Relaxed structures from a DFT study of PH adsorbed on Al/Rh-terminated RhAl(110)

They can include metastable forms and reference structures, such as a clean host or a free molecule. Learned potentials proposed many of the starting structures, and made any amorphous part.

A slab (Al32HPRh32), relaxed in rev-vdW-DF2 with the first 32 atoms held:
66
Lattice="10.3569 0 0 -3.4523 9.7646 0 0 0 22.5" pbc="T T F"
Rh 0.863 1.221 6
Al 3.452 1.221 6
Rh 6.042 1.221 6
Al 8.631 1.221 6
Al 0 3.662 6
Rh 2.589 3.662 6
Al 5.178 3.662 6
Rh 7.768 3.662 6
Rh -0.863 6.103 6
Al 1.726 6.103 6
Rh 4.315 6.103 6
Al 6.905 6.103 6
Al -1.726 8.544 6
Rh 0.863 8.544 6
Al 3.452 8.544 6
Rh 6.042 8.544 6
Al 0 0 8.114
Rh 2.589 0 8.114
Al 5.178 0 8.114
Rh 7.768 0 8.114
Rh -0.863 2.441 8.114
Al 1.726 2.441 8.114
Rh 4.315 2.441 8.114
Al 6.905 2.441 8.114
Al -1.726 4.882 8.114
Rh 0.863 4.882 8.114
Al 3.452 4.882 8.114
Rh 6.042 4.882 8.114
Rh -2.589 7.324 8.114
Al 0 7.324 8.114
Rh 2.589 7.324 8.114
Al 5.179 7.324 8.114
Rh 0.874 1.207 10.2
Al 3.454 1.222 10.246
Rh 6.034 1.228 10.182
Al 8.625 1.224 10.239
Al 0.001 3.656 10.237
Rh 2.595 3.653 10.187
Rh 7.758 3.667 10.182
Rh -0.875 6.1 10.192
Al 1.734 6.098 10.244
Rh 4.326 6.1 10.187
Al 6.904 6.101 10.246
Al 3.458 8.544 10.237
Rh 6.058 8.539 10.2
Rh 0.862 8.557 10.192
Al 5.177 3.663 10.255
Al -1.718 8.539 10.272
Rh -0.865 2.458 12.234
Rh 0.881 4.849 12.245
Rh 2.626 7.317 12.245
Rh 4.299 9.761 12.234
Rh 4.303 2.417 12.258
Rh 6.061 4.902 12.258
Rh -2.512 7.328 12.348
Rh -0.842 9.69 12.348
Al 10.287 0.049 12.447
Al 6.908 2.439 12.412
Al 3.462 4.876 12.42
Al 0.088 7.261 12.393
Al 1.718 2.391 12.462
Al -1.709 4.882 12.466
Al 5.223 7.348 12.462
Al 1.732 9.749 12.466
P -2.01 8.745 14.201
H -3.205 9.59 14.459

A slab (Al32HPRh32), relaxed in rev-vdW-DF2 with the first 32 atoms held:
66
Lattice="10.3569 0 0 -3.4523 9.7646 0 0 0 22.5" pbc="T T F"
Rh 0.863 1.221 6
Al 3.452 1.221 6
Rh 6.042 1.221 6
Al 8.631 1.221 6
Al 0 3.662 6
Rh 2.589 3.662 6
Al 5.178 3.662 6
Rh 7.768 3.662 6
Rh -0.863 6.103 6
Al 1.726 6.103 6
Rh 4.315 6.103 6
Al 6.905 6.103 6
Al -1.726 8.544 6
Rh 0.863 8.544 6
Al 3.452 8.544 6
Rh 6.042 8.544 6
Al 0 0 8.114
Rh 2.589 0 8.114
Al 5.178 0 8.114
Rh 7.768 0 8.114
Rh -0.863 2.441 8.114
Al 1.726 2.441 8.114
Rh 4.315 2.441 8.114
Al 6.905 2.441 8.114
Al -1.726 4.882 8.114
Rh 0.863 4.882 8.114
Al 3.452 4.882 8.114
Rh 6.042 4.882 8.114
Rh -2.589 7.324 8.114
Al 0 7.324 8.114
Rh 2.589 7.324 8.114
Al 5.179 7.324 8.114
Rh 0.875 1.211 10.182
Al 3.448 1.215 10.235
Rh 6.036 1.244 10.226
Al 8.64 1.214 10.24
Al -0.004 3.665 10.231
Rh 2.586 3.653 10.184
Rh 7.744 3.659 10.226
Rh -0.874 6.107 10.183
Al 1.721 6.107 10.242
Rh 4.323 6.109 10.184
Al 6.909 6.109 10.235
Al 3.448 8.547 10.231
Rh 6.054 8.536 10.182
Rh 0.856 8.553 10.183
Al 5.171 3.667 10.266
Al -1.725 8.543 10.254
Rh -0.806 2.437 12.233
Rh 0.83 4.895 12.241
Rh 2.567 7.351 12.241
Rh 4.339 9.712 12.233
Rh 2.606 0.024 12.257
Rh 4.247 2.527 12.327
Rh 5.938 4.919 12.327
Rh 7.751 7.3 12.257
Al 5.191 0.038 12.435
Al 3.362 4.946 12.432
Al 8.599 4.858 12.435
Al -0.01 7.331 12.415
Al -3.442 9.758 12.405
Al 7.09 2.309 12.542
Al 1.731 2.471 12.483
Al 5.152 7.309 12.483
P 5.615 3.354 14.005
H 5.372 3.525 15.402

A slab (Al32HPRh32), relaxed in rev-vdW-DF2 with the first 32 atoms held:
66
Lattice="10.3569 0 0 -3.4523 9.7646 0 0 0 22.5" pbc="T T F"
Rh 0.863 1.221 6
Al 3.452 1.221 6
Rh 6.042 1.221 6
Al 8.631 1.221 6
Al 0 3.662 6
Rh 2.589 3.662 6
Al 5.178 3.662 6
Rh 7.768 3.662 6
Rh -0.863 6.103 6
Al 1.726 6.103 6
Rh 4.315 6.103 6
Al 6.905 6.103 6
Al -1.726 8.544 6
Rh 0.863 8.544 6
Al 3.452 8.544 6
Rh 6.042 8.544 6
Al 0 0 8.114
Rh 2.589 0 8.114
Al 5.178 0 8.114
Rh 7.768 0 8.114
Rh -0.863 2.441 8.114
Al 1.726 2.441 8.114
Rh 4.315 2.441 8.114
Al 6.905 2.441 8.114
Al -1.726 4.882 8.114
Rh 0.863 4.882 8.114
Al 3.452 4.882 8.114
Rh 6.042 4.882 8.114
Rh -2.589 7.324 8.114
Al 0 7.324 8.114
Rh 2.589 7.324 8.114
Al 5.179 7.324 8.114
Rh 0.858 1.244 10.226
Al 3.462 1.214 10.239
Rh 6.054 1.211 10.182
Al 8.627 1.215 10.235
Rh 2.566 3.659 10.226
Al 5.174 3.664 10.231
Rh 7.765 3.653 10.184
Rh -0.856 6.109 10.184
Al 1.73 6.109 10.235
Rh 4.305 6.107 10.183
Al 6.899 6.107 10.242
Al -1.73 8.547 10.231
Rh 0.876 8.536 10.182
Rh 6.034 8.553 10.183
Al -0.008 3.667 10.267
Al 3.453 8.543 10.254
Rh 4.373 2.437 12.233
Rh 6.009 4.895 12.241
Rh 7.745 7.351 12.241
Rh -0.84 9.712 12.233
Rh 7.784 0.024 12.257
Rh 9.425 2.527 12.327
Rh 0.759 4.919 12.328
Rh 2.573 7.3 12.257
Al 0.012 0.038 12.435
Al 3.421 4.858 12.435
Al 8.541 4.946 12.431
Al 5.168 7.331 12.416
Al 1.736 9.757 12.405
Al 1.912 2.31 12.542
Al 6.91 2.471 12.484
Al -0.027 7.309 12.484
P 0.438 3.352 14.006
H 0.197 3.522 15.403

A slab (Al32HPRh32), relaxed in rev-vdW-DF2 with the first 32 atoms held:
66
Lattice="10.3569 0 0 -3.4523 9.7646 0 0 0 22.5" pbc="T T F"
Rh 0.863 1.221 6
Al 3.452 1.221 6
Rh 6.042 1.221 6
Al 8.631 1.221 6
Al 0 3.662 6
Rh 2.589 3.662 6
Al 5.178 3.662 6
Rh 7.768 3.662 6
Rh -0.863 6.103 6
Al 1.726 6.103 6
Rh 4.315 6.103 6
Al 6.905 6.103 6
Al -1.726 8.544 6
Rh 0.863 8.544 6
Al 3.452 8.544 6
Rh 6.042 8.544 6
Al 0 0 8.114
Rh 2.589 0 8.114
Al 5.178 0 8.114
Rh 7.768 0 8.114
Rh -0.863 2.441 8.114
Al 1.726 2.441 8.114
Rh 4.315 2.441 8.114
Al 6.905 2.441 8.114
Al -1.726 4.882 8.114
Rh 0.863 4.882 8.114
Al 3.452 4.882 8.114
Rh 6.042 4.882 8.114
Rh -2.589 7.324 8.114
Al 0 7.324 8.114
Rh 2.589 7.324 8.114
Al 5.179 7.324 8.114
Rh 0.852 1.205 10.174
Rh 6.006 1.246 10.216
Al 8.612 1.216 10.237
Rh 2.589 3.662 10.2
Rh 7.767 3.662 10.184
Rh -0.828 6.078 10.216
Rh 4.327 6.119 10.174
Al 6.923 6.108 10.237
Al -1.725 8.525 10.237
Rh 0.863 8.544 10.184
Rh 6.041 8.544 10.184
Al 3.451 8.563 10.237
Al 3.443 1.226 10.265
Al 0.008 3.655 10.264
Al 5.17 3.669 10.265
Al 1.735 6.098 10.264
Rh 7.748 0.014 12.249
Rh 9.433 2.421 12.239
Rh 6.102 4.902 12.239
Rh -2.57 7.31 12.249
Rh 2.588 7.387 12.239
Rh -0.862 9.701 12.239
Al 1.584 2.24 12.348
Rh 4.283 2.464 12.319
Rh 0.894 4.861 12.319
Al 3.594 5.083 12.348
Al 5.214 7.375 12.448
Al 6.868 9.714 12.448
Al 5.167 0.037 12.456
Al 6.866 2.44 12.456
Al -1.688 4.884 12.456
Al 0.011 7.287 12.456
P 2.585 3.665 13.858
H 2.58 3.669 15.286
